Relaxed structures: Ni(111) on TaN-ended TaN(11−21) (ε-TaN structure)

The metal film is strained to fit the substrate, and the learned potential PET-MAD placed it. DFT then relaxed the substrate's upper half and the film's two nearest planes, with the rest of the film rigid.

The substrate's slab alone (45 N and 45 Ta atoms), relaxed in r2SCAN+rVV10:
90
Lattice="-6.792 5.886 0 -4.2553 -11.7721 0 0 0 27.9534" pbc="T T F"
N -5.984 -9.037 5.5
N -6.83 -3.151 5.5
N -7.675 2.735 5.5
Ta -6.024 -7.31 6.257
N -9.786 -4.206 6.33
N -3.84 -4.206 6.33
Ta -6.869 -1.424 6.257
Ta -0.923 -1.423 6.257
N -4.685 1.68 6.33
N -7.379 -5.824 6.574
N -8.225 0.062 6.574
N -2.278 0.062 6.574
Ta -4.994 -10.115 6.729
Ta -5.839 -4.229 6.729
Ta -6.685 1.657 6.729
Ta -9.409 -6.07 6.825
Ta -3.463 -6.07 6.825
Ta -4.309 -0.184 6.825
Ta -8.807 -3.234 7.735
Ta -2.861 -3.234 7.735
Ta -3.707 2.652 7.735
N -5.143 -5.962 8.11
N -5.989 -0.076 8.11
N -0.043 -0.076 8.11
N -6.184 -9.804 8.535
N -8.818 -7.451 8.486
N -2.871 -7.451 8.486
N -7.03 -3.917 8.535
N -3.717 -1.565 8.486
N -7.876 1.968 8.535
Ta -4.934 -7.989 8.735
Ta -7.198 -6.026 8.731
Ta -5.779 -2.103 8.735
Ta -8.044 -0.139 8.731
Ta -2.097 -0.139 8.731
Ta -6.625 3.783 8.735
Ta -10.202 -4.91 9.685
Ta -4.255 -4.91 9.685
Ta -5.101 0.976 9.685
N -6.565 -7.569 10.104
N -7.411 -1.683 10.104
N -1.464 -1.683 10.104
N -4.271 -9.15 10.471
N -8.434 -5.537 10.457
N -2.487 -5.537 10.457
N -5.117 -3.263 10.471
N -3.333 0.349 10.457
N -5.963 2.623 10.471
Ta -6.385 -9.643 10.663
Ta -8.624 -7.693 10.658
Ta -7.231 -3.757 10.663
Ta -9.47 -1.807 10.658
Ta -3.524 -1.807 10.658
Ta -8.076 2.129 10.663
Ta -5.675 -6.558 11.634
Ta -6.521 -0.672 11.634
Ta -0.575 -0.672 11.635
N -8.788 -3.29 12.105
N -2.842 -3.29 12.105
N -3.687 2.596 12.105
N -3.882 -7.19 12.362
N -6.557 -4.872 12.363
N -4.728 -1.304 12.362
N -7.402 1.013 12.363
N -1.456 1.014 12.363
N -5.573 4.582 12.362
Ta -4.093 -9.338 12.616
Ta -8.653 -5.385 12.614
Ta -2.706 -5.385 12.614
Ta -4.939 -3.452 12.616
Ta -3.552 0.501 12.614
Ta -5.785 2.434 12.616
Ta -7.022 -8.111 13.612
Ta -7.868 -2.225 13.612
Ta -1.921 -2.225 13.612
N -10.281 -5.008 13.939
N -4.335 -5.008 13.939
N -5.181 0.878 13.939
N -5.268 -8.83 14.389
Ta -4.155 -7.022 14.376
N -7.987 -6.475 14.387
Ta -6.356 -5.117 14.376
N -6.113 -2.944 14.389
Ta -5 -1.136 14.376
N -8.832 -0.589 14.387
N -2.886 -0.589 14.387
Ta -7.201 0.769 14.376
Ta -1.255 0.769 14.376
N -6.959 2.942 14.389
Ta -5.846 4.75 14.376

The strained film alone (80 Ni atoms), relaxed in r2SCAN+rVV10:
80
Lattice="-6.792 5.886 0 -4.2553 -11.7721 0 0 0 27.9534" pbc="T T F"
Ni -4.111 -9.467 16.709
Ni -6.361 -8.29 16.709
Ni -8.612 -7.112 16.709
Ni -4.152 -7.112 16.709
Ni -10.862 -5.935 16.709
Ni -6.402 -5.935 16.709
Ni -8.653 -4.758 16.709
Ni -4.193 -4.758 16.709
Ni -6.443 -3.581 16.709
Ni -1.983 -3.581 16.709
Ni -8.694 -2.404 16.709
Ni -4.234 -2.403 16.709
Ni -6.484 -1.226 16.709
Ni -2.024 -1.226 16.709
Ni -8.734 -0.049 16.709
Ni -4.275 -0.049 16.709
Ni -6.525 1.128 16.709
Ni -2.065 1.128 16.709
Ni -4.315 2.305 16.709
Ni -6.566 3.483 16.709
Ni -4.896 -10.649 18.682
Ni -4.937 -8.295 18.682
Ni -7.187 -7.118 18.682
Ni -2.727 -7.118 18.682
Ni -9.437 -5.94 18.682
Ni -4.978 -5.94 18.682
Ni -7.228 -4.763 18.682
Ni -2.768 -4.763 18.682
Ni -9.478 -3.586 18.682
Ni -5.018 -3.586 18.682
Ni -7.269 -2.409 18.682
Ni -2.809 -2.409 18.682
Ni -5.059 -1.232 18.682
Ni -0.599 -1.232 18.682
Ni -7.31 -0.054 18.682
Ni -2.85 -0.054 18.682
Ni -5.1 1.123 18.682
Ni -7.351 2.3 18.682
Ni -2.891 2.3 18.682
Ni -5.141 3.477 18.682
Ni -5.721 -9.475 20.664
Ni -7.971 -8.298 20.664
Ni -3.512 -8.298 20.664
Ni -5.762 -7.121 20.664
Ni -8.012 -5.944 20.664
Ni -3.552 -5.944 20.664
Ni -10.263 -4.766 20.664
Ni -5.803 -4.766 20.664
Ni -8.053 -3.589 20.664
Ni -3.593 -3.589 20.664
Ni -5.844 -2.412 20.664
Ni -1.384 -2.412 20.664
Ni -8.094 -1.235 20.664
Ni -3.634 -1.235 20.664
Ni -5.885 -0.057 20.664
Ni -1.425 -0.057 20.664
Ni -8.135 1.12 20.664
Ni -3.675 1.12 20.664
Ni -5.926 2.297 20.664
Ni -5.966 4.651 20.664
Ni -4.234 -9.475 22.665
Ni -6.485 -8.298 22.665
Ni -8.735 -7.121 22.665
Ni -4.275 -7.121 22.665
Ni -6.526 -5.944 22.665
Ni -8.776 -4.766 22.665
Ni -4.316 -4.766 22.665
Ni -6.567 -3.589 22.665
Ni -2.107 -3.589 22.665
Ni -8.817 -2.412 22.665
Ni -4.357 -2.412 22.665
Ni -6.608 -1.235 22.665
Ni -2.148 -1.235 22.665
Ni -8.858 -0.058 22.665
Ni -4.398 -0.057 22.665
Ni -6.648 1.12 22.665
Ni -2.189 1.12 22.665
Ni -4.439 2.297 22.665
Ni -6.689 3.474 22.665
Ni -6.73 5.829 22.665
